Relaxed structures from a DFT study of Mn at the coincidence interface of Cu(111) with β-Si3N4(0001)

They can include metastable forms and reference structures, such as a clean host or a free molecule. Learned potentials proposed many of the starting structures, and made any amorphous part.

A periodic cell (Cu59MnN32Si24, net moment 3.6 μB), relaxed in r2SCAN with the first 23 atoms held:
116
Lattice="7.5849 0 0 -3.7924 6.5687 0 0 0 25.8632" pbc="T T T"
N 2.398 0.211 22.353
N 6.218 1.977 22.353
Si 0.215 2.674 22.405
N 0.006 4.386 22.438
N 2.779 4.402 22.353
Si -1.581 5.061 22.405
Si 1.384 5.423 22.405
Si 2.376 1.151 23.797
Si 5.415 1.488 23.797
N 1.024 2.183 23.835
N 3.799 2.197 23.798
Si 3.604 3.951 23.797
N -2.411 4.607 23.835
N 1.406 6.37 23.835
Cu 0.073 2.855 25.473
Cu -1.353 5.094 25.473
Cu 1.299 5.21 25.473
Cu 3.699 0.677 25.832
Cu 5.165 2.87 25.832
Cu 2.532 3.043 25.832
Cu 1.276 0.68 25.851
Cu 6.373 0.77 25.851
Cu 3.747 5.14 25.851
Cu 0.017 4.389 1.667
Cu 1.278 2.212 1.946
Cu -2.496 4.387 1.944
Cu 1.27 6.567 1.947
Cu 0.015 0.01 2.005
Cu -1.203 2.219 1.964
Cu 3.81 2.201 1.98
Cu 2.508 4.416 1.966
Cu -1.253 6.531 1.965
Cu 0.027 1.482 4.024
Cu 2.546 1.465 4.005
Cu 5.089 1.474 4.009
Cu -1.224 3.679 3.976
Cu 1.265 3.673 3.975
Cu 3.814 3.673 4.005
Cu -2.502 5.846 4.024
Cu 0.024 5.832 3.979
Cu 2.541 5.855 4.025
Cu 2.55 2.939 6.04
Cu 1.293 0.749 6.072
Cu 3.823 0.74 6.054
Cu 6.354 0.749 6.074
Cu 0.028 2.944 6.074
Cu 5.094 2.946 6.054
Cu -1.231 5.127 6.075
Cu 1.286 5.124 6.07
Cu 3.824 5.132 6.069
Cu 0.043 0.025 8.135
Cu 2.56 0.033 8.146
Cu 5.098 0.027 8.118
Cu -1.238 2.205 8.142
Cu 1.305 2.21 8.115
Cu 3.825 2.214 8.094
Cu -2.499 4.41 8.129
Cu 0.029 4.402 8.136
Cu 2.573 4.396 8.112
Cu 1.294 3.683 10.147
Cu 0.042 1.515 10.194
Cu 2.578 1.514 10.203
Cu 5.061 1.479 10.204
Cu -1.228 3.687 10.172
Cu 3.838 3.659 10.186
Cu 2.575 5.833 10.174
Cu -2.464 5.874 10.231
Cu 0.058 5.854 10.165
Cu 3.785 0.642 12.248
Mn 6.308 0.679 12.242
Cu 1.241 0.911 12.232
Cu 2.471 3.027 12.235
Cu 5.131 2.998 12.239
Cu 3.966 5.121 12.213
N -0.021 4.372 13.501
Si 0.272 2.652 13.615
N 2.699 4.449 13.641
Si -1.655 5.005 13.605
Si 1.306 5.497 13.638
N 2.426 0.154 13.65
N 6.22 2.028 13.665
N 3.77 2.213 14.982
Si 2.404 1.146 15.072
Si 5.36 1.534 15.093
N 1.013 2.176 15.121
Si 3.555 3.936 15.067
N -2.436 4.605 15.12
N 1.365 6.386 15.145
N 2.384 0.227 16.55
N -0.011 4.386 16.526
N 6.188 1.975 16.555
Si 0.188 2.672 16.558
N 2.774 4.402 16.552
Si -1.595 5.074 16.555
Si 1.373 5.418 16.572
Si 2.4 1.168 18.002
Si 5.37 1.513 18.01
N 0.996 2.181 18.012
N 3.786 2.199 17.987
Si 3.588 3.915 18.001
N -2.417 4.623 18.014
N 1.402 6.361 18.025
N 2.384 0.225 19.457
N 6.202 1.967 19.46
Si 0.198 2.673 19.472
N -0.001 4.387 19.472
N 2.786 4.402 19.46
Si -1.586 5.071 19.47
Si 1.383 5.417 19.478
Si 2.405 1.169 20.909
Si 5.379 1.508 20.912
N 1.006 2.185 20.923
N 3.795 2.197 20.93
Si 3.601 3.914 20.909
N -2.405 4.618 20.925
N 1.406 6.357 20.928

A periodic cell (Cu59MnN32Si24, net moment 4.2 μB), relaxed in r2SCAN with the first 23 atoms held:
116
Lattice="7.5849 0 0 -3.7924 6.5687 0 0 0 25.8632" pbc="T T T"
N 2.398 0.211 22.353
N 6.218 1.977 22.353
Si 0.215 2.674 22.405
N 0.006 4.386 22.438
N 2.779 4.402 22.353
Si -1.581 5.061 22.405
Si 1.384 5.423 22.405
Si 2.376 1.151 23.797
Si 5.415 1.488 23.797
N 1.024 2.183 23.835
N 3.799 2.197 23.798
Si 3.604 3.951 23.797
N -2.411 4.607 23.835
N 1.406 6.37 23.835
Cu 0.073 2.855 25.473
Cu -1.353 5.094 25.473
Cu 1.299 5.21 25.473
Cu 3.699 0.677 25.832
Cu 5.165 2.87 25.832
Cu 2.532 3.043 25.832
Cu 1.276 0.68 25.851
Cu 6.373 0.77 25.851
Cu 3.747 5.14 25.851
Cu 0.016 4.382 1.666
Cu 1.277 2.205 1.946
Cu -2.499 4.379 1.943
Cu 1.269 6.56 1.944
Cu 0.014 0.004 2.004
Cu -1.205 2.211 1.962
Cu 3.808 2.192 1.98
Cu 2.507 4.409 1.965
Cu -1.254 6.523 1.962
Cu 0.025 1.468 4.023
Cu 2.543 1.452 4.008
Cu 5.087 1.46 4.008
Cu -1.227 3.663 3.971
Cu 1.264 3.659 3.973
Cu 3.81 3.658 4.005
Cu -2.506 5.833 4.019
Cu 0.024 5.817 3.973
Cu 2.538 5.842 4.022
Cu 2.544 2.921 6.049
Cu 1.284 0.725 6.072
Cu 3.82 0.719 6.051
Cu 6.35 0.728 6.075
Cu 0.023 2.922 6.067
Cu 5.088 2.925 6.053
Cu -1.235 5.106 6.054
Cu 1.286 5.105 6.065
Cu 3.818 5.114 6.067
Cu 5.096 0 8.122
Cu -1.242 2.174 8.14
Cu 1.29 2.173 8.112
Cu 3.82 2.185 8.095
Cu -2.501 4.389 8.11
Cu 0.027 4.378 8.106
Cu 2.572 4.382 8.123
Cu -1.242 6.568 8.123
Cu -3.765 6.565 8.157
Cu 1.293 3.642 10.112
Cu -1.218 3.662 10.134
Cu 0.045 5.814 10.135
Cu 5.055 1.45 10.203
Cu 0.014 1.481 10.24
Cu 2.562 1.46 10.179
Cu 3.857 3.639 10.175
Cu -2.469 5.848 10.223
Cu 2.547 5.806 10.24
Cu 3.801 0.578 12.214
Cu 6.248 0.593 12.237
Cu 5.209 2.972 12.213
Cu 4.002 5.121 12.227
Cu 1.191 0.847 12.251
Mn 2.52 2.986 12.279
N 0.005 4.38 13.505
N 6.241 2.023 13.649
Si 0.27 2.644 13.631
Si -1.628 5.01 13.615
Si 1.343 5.513 13.619
N 2.442 0.159 13.655
N 2.711 4.432 13.661
N 3.78 2.214 14.963
Si 2.413 1.145 15.082
Si 5.384 1.539 15.071
N 1.021 2.17 15.138
Si 3.572 3.937 15.083
N -2.422 4.609 15.124
N 1.384 6.391 15.13
N 0.001 4.388 16.526
N 2.4 0.227 16.557
N 6.19 1.981 16.551
Si 0.194 2.672 16.566
N 2.784 4.407 16.555
Si -1.582 5.075 16.561
Si 1.381 5.425 16.562
Si 2.405 1.171 18.007
Si 5.374 1.517 18.005
N 1 2.18 18.018
N 3.79 2.203 17.984
Si 3.594 3.919 18.006
N -2.411 4.625 18.015
N 1.407 6.364 18.018
N 2.389 0.227 19.459
N 6.203 1.969 19.459
Si 0.2 2.674 19.475
N 0.002 4.389 19.472
N 2.79 4.405 19.46
Si -1.582 5.073 19.473
Si 1.386 5.42 19.474
Si 2.407 1.171 20.911
Si 5.38 1.508 20.912
N 1.007 2.186 20.925
N 3.796 2.198 20.929
Si 3.602 3.915 20.91
N -2.404 4.618 20.925
N 1.408 6.358 20.926

A periodic cell (Cu59MnN32Si24, net moment 4.1 μB), relaxed in r2SCAN with the first 23 atoms held:
116
Lattice="7.5849 0 0 -3.7924 6.5687 0 0 0 25.8632" pbc="T T T"
N 2.398 0.211 22.353
N 6.218 1.977 22.353
Si 0.215 2.674 22.405
N 0.006 4.386 22.438
N 2.779 4.402 22.353
Si -1.581 5.061 22.405
Si 1.384 5.423 22.405
Si 2.376 1.151 23.797
Si 5.415 1.488 23.797
N 1.024 2.183 23.835
N 3.799 2.197 23.798
Si 3.604 3.951 23.797
N -2.411 4.607 23.835
N 1.406 6.37 23.835
Cu 0.073 2.855 25.473
Cu -1.353 5.094 25.473
Cu 1.299 5.21 25.473
Cu 3.699 0.677 25.832
Cu 5.165 2.87 25.832
Cu 2.532 3.043 25.832
Cu 1.276 0.68 25.851
Cu 6.373 0.77 25.851
Cu 3.747 5.14 25.851
Cu -0.005 4.382 1.668
Cu 1.253 2.208 1.942
Cu -2.521 4.377 1.949
Cu 1.25 6.56 1.946
Cu 7.581 0.003 2.006
Cu -1.229 2.21 1.97
Cu 3.788 2.193 1.98
Cu 2.485 4.411 1.964
Cu -1.274 6.522 1.962
Cu -0.016 1.47 4.023
Cu 2.5 1.454 3.999
Cu 5.045 1.459 4.012
Cu -1.269 3.664 3.983
Cu 1.222 3.661 3.973
Cu 3.768 3.659 4.011
Cu -2.544 5.831 4.025
Cu -0.018 5.817 3.977
Cu 2.5 5.842 4.024
Cu 3.756 0.723 6.047
Cu 2.486 2.918 6.046
Cu 1.226 0.729 6.064
Cu 6.291 0.73 6.076
Cu -0.035 2.925 6.075
Cu 5.031 2.925 6.063
Cu -1.293 5.106 6.076
Cu 1.227 5.105 6.07
Cu 3.761 5.112 6.074
Cu 2.465 0.015 8.127
Cu 5.007 0.01 8.112
Cu 1.218 2.175 8.115
Cu 3.747 2.188 8.103
Cu -0.044 4.377 8.132
Cu 2.495 4.364 8.128
Cu 5.006 4.386 8.133
Cu 3.746 6.568 8.149
Cu 6.273 2.177 8.152
Cu -0.096 5.831 10.134
Cu -0.055 1.478 10.241
Cu 2.487 1.488 10.203
Cu 4.979 1.476 10.217
Cu 1.176 3.614 10.156
Cu 3.769 3.629 10.217
Cu -1.313 3.662 10.167
Cu -2.562 5.847 10.233
Mn 2.418 5.806 10.291
Cu 3.786 0.632 12.228
Cu 1.182 0.879 12.248
Cu 2.417 3.004 12.232
Cu 6.245 0.651 12.282
Cu 5.146 2.986 12.26
Cu 3.96 5.12 12.278
N 0.022 4.408 13.493
N 2.436 0.169 13.645
Si 0.293 2.681 13.623
Si -1.614 5.02 13.621
Si 1.388 5.504 13.614
N 6.253 2.076 13.672
N 2.719 4.392 13.66
N 3.807 2.201 14.993
Si 2.428 1.154 15.073
Si 5.407 1.543 15.083
N 1.041 2.188 15.124
Si 3.587 3.917 15.08
N -2.411 4.61 15.124
N 1.421 6.391 15.121
N 0.014 4.395 16.521
N 2.406 0.232 16.551
N 6.214 1.98 16.56
Si 0.212 2.679 16.561
N 2.798 4.4 16.554
Si -1.572 5.08 16.56
Si 1.401 5.423 16.556
Si 2.418 1.172 18.003
Si 5.389 1.516 18.007
N 1.015 2.186 18.016
N 3.804 2.202 17.991
Si 3.606 3.917 18.004
N -2.4 4.625 18.015
N 1.42 6.363 18.014
N 2.395 0.228 19.459
N 6.214 1.967 19.462
Si 0.21 2.675 19.473
N 0.009 4.389 19.471
N 2.797 4.405 19.459
Si -1.575 5.074 19.472
Si 1.394 5.419 19.471
Si 2.411 1.171 20.91
Si 5.384 1.508 20.91
N 1.012 2.187 20.926
N 3.8 2.198 20.932
Si 3.606 3.915 20.909
N -2.4 4.619 20.924
N 1.411 6.357 20.925

A periodic cell (Cu59MnN32Si24, net moment 4.2 μB), relaxed in r2SCAN with the first 23 atoms held:
116
Lattice="7.5849 0 0 -3.7924 6.5687 0 0 0 25.8632" pbc="T T T"
N 2.398 0.211 22.353
N 6.218 1.977 22.353
Si 0.215 2.674 22.405
N 0.006 4.386 22.438
N 2.779 4.402 22.353
Si -1.581 5.061 22.405
Si 1.384 5.423 22.405
Si 2.376 1.151 23.797
Si 5.415 1.488 23.797
N 1.024 2.183 23.835
N 3.799 2.197 23.798
Si 3.604 3.951 23.797
N -2.411 4.607 23.835
N 1.406 6.37 23.835
Cu 0.073 2.855 25.473
Cu -1.353 5.094 25.473
Cu 1.299 5.21 25.473
Cu 3.699 0.677 25.832
Cu 5.165 2.87 25.832
Cu 2.532 3.043 25.832
Cu 1.276 0.68 25.851
Cu 6.373 0.77 25.851
Cu 3.747 5.14 25.851
Cu 0.003 4.386 1.666
Cu 1.262 2.21 1.945
Cu -2.514 4.383 1.944
Cu 1.257 6.564 1.948
Cu 0.003 0.007 2.007
Cu -1.219 2.213 1.965
Cu 3.795 2.196 1.98
Cu 2.493 4.414 1.966
Cu -1.266 6.528 1.965
Cu -0.001 1.476 4.026
Cu 2.517 1.461 4.008
Cu 5.061 1.467 4.012
Cu -1.252 3.672 3.965
Cu 1.238 3.668 3.974
Cu 3.784 3.667 4.009
Cu -2.531 5.84 4.025
Cu -0.001 5.825 3.979
Cu 2.514 5.85 4.03
Cu 5.056 2.938 6.048
Cu 1.247 0.737 6.071
Cu 3.785 0.728 6.051
Cu 6.313 0.739 6.087
Cu -0.019 2.94 6.061
Cu 2.507 2.936 6.05
Cu -1.271 5.111 6.061
Cu 1.251 5.115 6.081
Cu 3.78 5.124 6.083
Cu 2.5 0.001 8.115
Cu 5.046 0.015 8.139
Cu 1.228 2.203 8.099
Cu 3.786 2.204 8.083
Cu 6.297 2.194 8.146
Cu -0.021 4.391 8.131
Cu 5.034 4.394 8.124
Cu 7.568 0.012 8.169
Cu 2.524 4.39 8.155
Cu -0.048 1.496 10.243
Mn 2.505 1.502 10.188
Cu 5.03 1.467 10.218
Cu -1.28 3.679 10.164
Cu 1.218 3.682 10.164
Cu 3.803 3.663 10.216
Cu -2.531 5.841 10.241
Cu -0.011 5.837 10.168
Cu 2.496 5.829 10.253
Cu 2.425 3.008 12.249
Cu 5.135 2.976 12.25
Cu 6.233 0.611 12.255
Cu 3.783 0.653 12.268
Cu 1.178 0.87 12.265
Cu 3.94 5.122 12.257
N 0.007 4.398 13.493
Si 0.283 2.674 13.621
Si -1.633 5.009 13.614
Si 1.37 5.497 13.622
N 2.424 0.157 13.657
N 6.25 2.046 13.652
N 2.712 4.404 13.666
N 3.799 2.199 14.987
Si 2.42 1.15 15.078
Si 5.4 1.536 15.077
N 1.034 2.186 15.123
Si 3.578 3.917 15.081
N -2.417 4.6 15.124
N 1.405 6.387 15.126
N 0.008 4.391 16.522
N 2.397 0.228 16.553
N 6.207 1.976 16.554
Si 0.205 2.676 16.56
N 2.791 4.398 16.556
Si -1.578 5.075 16.558
Si 1.394 5.421 16.559
Si 2.412 1.17 18.004
Si 5.384 1.514 18.004
N 1.01 2.184 18.015
N 3.799 2.199 17.989
Si 3.601 3.915 18.005
N -2.404 4.622 18.015
N 1.415 6.361 18.016
N 2.392 0.226 19.459
N 6.211 1.966 19.46
Si 0.206 2.674 19.473
N 0.007 4.388 19.471
N 2.795 4.404 19.46
Si -1.578 5.072 19.472
Si 1.392 5.418 19.472
Si 2.409 1.171 20.91
Si 5.383 1.507 20.91
N 1.01 2.186 20.925
N 3.799 2.197 20.931
Si 3.605 3.914 20.91
N -2.401 4.618 20.925
N 1.41 6.357 20.926

A periodic cell (Cu59MnN32Si24, net moment 4.5 μB), relaxed in r2SCAN with the first 23 atoms held:
116
Lattice="7.5849 0 0 -3.7924 6.5687 0 0 0 25.8632" pbc="T T T"
N 2.398 0.211 22.353
N 6.218 1.977 22.353
Si 0.215 2.674 22.405
N 0.006 4.386 22.438
N 2.779 4.402 22.353
Si -1.581 5.061 22.405
Si 1.384 5.423 22.405
Si 2.376 1.151 23.797
Si 5.415 1.488 23.797
N 1.024 2.183 23.835
N 3.799 2.197 23.798
Si 3.604 3.951 23.797
N -2.411 4.607 23.835
N 1.406 6.37 23.835
Cu 0.073 2.855 25.473
Cu -1.353 5.094 25.473
Cu 1.299 5.21 25.473
Cu 3.699 0.677 25.832
Cu 5.165 2.87 25.832
Cu 2.532 3.043 25.832
Cu 1.276 0.68 25.851
Cu 6.373 0.77 25.851
Cu 3.747 5.14 25.851
Cu -0.004 4.388 1.668
Cu 1.255 2.212 1.947
Cu -2.518 4.383 1.95
Cu 1.25 6.566 1.949
Cu -0.003 0.009 2.008
Cu -1.227 2.216 1.971
Cu 3.788 2.199 1.983
Cu 2.486 4.416 1.966
Cu -1.272 6.531 1.969
Cu -0.012 1.48 4.03
Cu 2.505 1.467 4.016
Cu 5.047 1.47 4.013
Cu -1.264 3.675 3.986
Cu 1.226 3.671 3.981
Cu 3.77 3.669 4.013
Cu -2.542 5.843 4.027
Cu -0.014 5.828 3.986
Cu 2.5 5.852 4.027
Cu 1.23 0.747 6.078
Cu 3.767 0.737 6.061
Cu 6.294 0.744 6.078
Cu -0.027 2.94 6.085
Cu 2.491 2.939 6.071
Cu 5.034 2.939 6.059
Cu -1.289 5.123 6.076
Cu 1.233 5.118 6.085
Cu 3.759 5.126 6.075
Cu 2.475 0.03 8.13
Cu 5.027 0.021 8.13
Cu 7.544 0.011 8.14
Cu 3.756 2.207 8.114
Cu 6.278 2.194 8.14
Cu -0.037 4.395 8.148
Cu 5.002 4.404 8.112
Cu 1.226 2.206 8.158
Cu 2.488 4.39 8.182
Cu -1.347 3.687 10.133
Cu -0.054 5.872 10.136
Cu -0.078 1.456 10.215
Cu 2.521 1.489 10.21
Cu 4.998 1.476 10.218
Cu 3.772 3.651 10.221
Cu 2.475 5.847 10.238
Cu -2.554 5.867 10.218
Mn 1.163 3.648 10.405
Cu 3.796 0.613 12.24
Cu 6.243 0.606 12.247
Cu 1.192 0.907 12.224
Cu 5.184 2.987 12.239
Cu 3.955 5.126 12.24
Cu 2.588 2.915 12.35
N 0.02 4.385 13.472
N 2.429 0.154 13.641
Si 0.291 2.655 13.611
Si -1.624 5.006 13.603
Si 1.377 5.492 13.616
N 6.256 2.034 13.65
N 2.732 4.413 13.664
N 3.8 2.198 14.975
Si 2.424 1.141 15.069
Si 5.402 1.531 15.071
N 1.039 2.179 15.118
Si 3.591 3.92 15.081
N -2.403 4.595 15.118
N 1.406 6.381 15.12
N 2.405 0.224 16.548
N 6.21 1.971 16.549
N 0.015 4.385 16.516
Si 0.21 2.67 16.554
N 2.8 4.399 16.553
Si -1.569 5.071 16.555
Si 1.4 5.417 16.556
Si 2.416 1.167 18
Si 5.387 1.511 18.001
N 1.012 2.18 18.011
N 3.803 2.197 17.984
Si 3.607 3.913 18.004
N -2.398 4.62 18.011
N 1.418 6.358 18.012
N 2.395 0.225 19.457
N 6.213 1.964 19.457
Si 0.209 2.671 19.47
N 0.01 4.386 19.468
N 2.798 4.402 19.457
Si -1.574 5.071 19.471
Si 1.395 5.416 19.47
Si 2.41 1.17 20.909
Si 5.384 1.506 20.909
N 1.011 2.185 20.924
N 3.8 2.197 20.929
Si 3.606 3.914 20.91
N -2.4 4.617 20.923
N 1.412 6.356 20.924

A periodic cell (Cu60MnN32Si24, net moment 3.7 μB), relaxed in r2SCAN with the first 23 atoms held:
117
Lattice="7.5849 0 0 -3.7924 6.5687 0 0 0 25.8632" pbc="T T T"
N 2.398 0.211 22.353
N 6.218 1.977 22.353
Si 0.215 2.674 22.405
N 0.006 4.386 22.438
N 2.779 4.402 22.353
Si -1.581 5.061 22.405
Si 1.384 5.423 22.405
Si 2.376 1.151 23.797
Si 5.415 1.488 23.797
N 1.024 2.183 23.835
N 3.799 2.197 23.798
Si 3.604 3.951 23.797
N -2.411 4.607 23.835
N 1.406 6.37 23.835
Cu 0.073 2.855 25.473
Cu -1.353 5.094 25.473
Cu 1.299 5.21 25.473
Cu 3.699 0.677 25.832
Cu 5.165 2.87 25.832
Cu 2.532 3.043 25.832
Cu 1.276 0.68 25.851
Cu 6.373 0.77 25.851
Cu 3.747 5.14 25.851
Cu 0.006 4.386 1.653
Cu -1.211 2.217 1.941
Cu 1.267 2.21 1.921
Cu -2.508 4.381 1.921
Cu 2.493 4.417 1.94
Cu -1.264 6.525 1.94
Cu 1.259 6.566 1.922
Cu 0.006 0.007 1.983
Cu 3.799 2.197 1.962
Cu -1.245 3.672 3.932
Cu 1.247 3.667 3.929
Cu 0.005 5.826 3.932
Cu 0.008 1.477 3.974
Cu 2.526 1.46 3.97
Cu 5.069 1.469 3.97
Cu 3.79 3.667 3.969
Cu -2.522 5.839 3.974
Cu 2.521 5.85 3.973
Cu 1.251 0.734 6.003
Cu 3.795 0.736 6.002
Cu 6.332 0.733 6.004
Cu -0.001 2.93 5.992
Cu 2.523 2.93 6.002
Cu 5.059 2.934 6.002
Cu -1.265 5.12 5.991
Cu 1.264 5.119 5.992
Cu 3.792 5.134 6.002
Cu 2.489 0.03 8.029
Cu 5.087 0.023 8.027
Cu 1.254 2.168 8.026
Cu 6.318 2.162 8.033
Cu -0.005 4.392 7.988
Cu 2.558 4.41 8.031
Cu 5.027 4.414 8.024
Cu -0.004 0.012 8.122
Cu 3.79 2.2 8.072
Cu -1.328 3.627 9.926
Cu 1.315 3.633 9.926
Cu -0.012 5.921 9.924
Cu -0.027 1.499 10.213
Cu 2.523 1.494 10.167
Cu 5.03 1.467 10.171
Cu 3.802 3.65 10.169
Cu 2.508 5.82 10.213
Cu -2.504 5.859 10.21
Mn -0.009 4.398 11.753
Cu 3.761 0.536 12.177
Cu 6.225 0.603 12.236
Cu 1.187 0.892 12.236
Cu 5.254 3.014 12.178
Cu 2.354 3.062 12.177
Cu 3.959 5.112 12.236
N 2.401 0.176 13.673
N 6.247 2.01 13.674
Si 0.285 2.61 13.7
N 0.005 4.392 13.732
N 2.738 4.416 13.674
Si -1.68 5.04 13.7
Si 1.409 5.524 13.7
N 3.797 2.199 15.02
Si 2.434 1.142 15.106
Si 5.395 1.55 15.107
Si 3.561 3.908 15.106
N 1.045 2.167 15.182
N -2.442 4.6 15.182
N 1.411 6.403 15.182
N 2.41 0.218 16.579
N 6.206 1.99 16.581
Si 0.208 2.676 16.602
N 0.005 4.389 16.567
N 2.774 4.391 16.58
Si -1.58 5.07 16.601
Si 1.387 5.421 16.601
Si 2.416 1.165 18.025
Si 5.383 1.519 18.026
N 1.013 2.177 18.043
N 3.797 2.199 18.008
Si 3.593 3.912 18.025
N -2.415 4.621 18.043
N 1.416 6.367 18.044
N 2.395 0.221 19.474
N 6.211 1.972 19.475
Si 0.207 2.674 19.491
N 0.005 4.388 19.487
N 2.787 4.401 19.474
Si -1.579 5.07 19.491
Si 1.388 5.418 19.491
Si 2.411 1.171 20.918
Si 5.381 1.509 20.919
N 1.014 2.185 20.934
N 3.798 2.197 20.936
Si 3.603 3.912 20.918
N -2.405 4.615 20.934
N 1.408 6.361 20.935

A slab (Cu60MnN32Si24, net moment 3 μB), relaxed in r2SCAN with the first 23 atoms held:
117
Lattice="7.5849 0 0 -3.7924 6.5687 0 0 0 37.65" pbc="T T F"
N 2.398 0.211 15.464
N 6.218 1.977 15.464
Si 0.215 2.674 15.516
N 0.006 4.386 15.549
N 2.779 4.402 15.464
Si -1.581 5.061 15.516
Si 1.384 5.423 15.516
Si 2.376 1.151 16.909
Si 5.415 1.488 16.909
N 1.024 2.183 16.947
N 3.798 2.197 16.91
Si 3.604 3.951 16.909
N -2.411 4.607 16.947
N 1.406 6.37 16.947
Cu 0.073 2.856 18.585
Cu -1.353 5.094 18.585
Cu 1.298 5.21 18.585
Cu 3.698 0.677 18.944
Cu 5.165 2.87 18.944
Cu 2.532 3.043 18.944
Cu 1.276 0.68 18.962
Cu 6.373 0.77 18.962
Cu 3.747 5.14 18.962
Mn 3.735 6.428 6.32
N -0.044 4.43 6.519
Si -1.674 5.146 6.727
N 1.991 0.255 6.767
N 6.448 1.708 6.788
N 2.855 4.644 6.799
Si 1.385 5.452 6.761
Si 0.019 2.834 7.066
N 3.803 2.196 8.028
Si 2.383 1.194 8.125
Si 5.384 1.484 8.138
Si 3.607 3.918 8.139
N -2.332 4.492 8.222
N 1.238 6.366 8.246
N 1.108 2.39 8.275
N 2.331 0.255 9.625
N 6.228 1.924 9.641
N 2.822 4.434 9.642
Si 0.198 2.693 9.735
N -0.006 4.398 9.679
Si -1.587 5.091 9.663
Si 1.391 5.415 9.674
Si 2.413 1.17 11.097
Si 5.384 1.507 11.101
N 3.801 2.202 11.075
Si 3.603 3.923 11.098
N -2.401 4.625 11.123
N 1.405 6.357 11.13
N 1.018 2.193 11.154
N 2.395 0.228 12.559
N 6.208 1.965 12.564
Si 0.202 2.675 12.602
N 0.005 4.387 12.596
N 2.796 4.403 12.563
Si -1.578 5.074 12.58
Si 1.392 5.416 12.585
Si 2.411 1.168 14.016
Si 5.382 1.507 14.018
N 1.011 2.182 14.043
N 3.798 2.198 14.037
Si 3.604 3.916 14.016
N -2.403 4.621 14.034
N 1.412 6.357 14.037
Cu 0.005 4.387 20.654
Cu -1.215 2.215 20.94
Cu 1.266 2.21 20.926
Cu -2.511 4.383 20.927
Cu 2.495 4.416 20.94
Cu -1.266 6.528 20.94
Cu 1.258 6.567 20.927
Cu 0.005 0.008 20.981
Cu 3.797 2.197 20.958
Cu 0.002 1.477 23.006
Cu 2.522 1.46 22.987
Cu 5.067 1.471 22.989
Cu -1.25 3.67 22.96
Cu 1.245 3.669 22.956
Cu 3.783 3.669 22.988
Cu -2.527 5.843 23.007
Cu -0.002 5.832 22.959
Cu 2.52 5.85 23.005
Cu 3.792 0.737 25.037
Cu -0.002 2.937 25.05
Cu 2.516 2.93 25.035
Cu 5.054 2.938 25.036
Cu 1.253 5.12 25.049
Cu 1.254 0.742 25.062
Cu 6.319 0.737 25.062
Cu -1.265 5.116 25.051
Cu 3.79 5.125 25.061
Cu 2.52 0.012 27.103
Cu 5.048 0.011 27.11
Cu 7.575 0.013 27.141
Cu -1.271 2.205 27.1
Cu 1.253 2.206 27.111
Cu 3.783 2.203 27.096
Cu -2.534 4.395 27.112
Cu -0.01 4.392 27.124
Cu 2.517 4.394 27.1
Cu 2.498 1.465 29.137
Cu 5.06 1.466 29.137
Cu 3.777 3.685 29.137
Cu -0.015 1.512 29.185
Cu -1.263 3.674 29.186
Cu 1.235 3.676 29.188
Cu -2.511 5.839 29.184
Cu -0.015 5.836 29.186
Cu 2.483 5.835 29.187
Cu 1.248 0.745 31.134
Cu 6.308 0.742 31.136
Cu 3.78 0.787 31.123
Cu 2.554 2.912 31.124
Cu 5.005 2.912 31.123
Cu 3.782 5.127 31.135
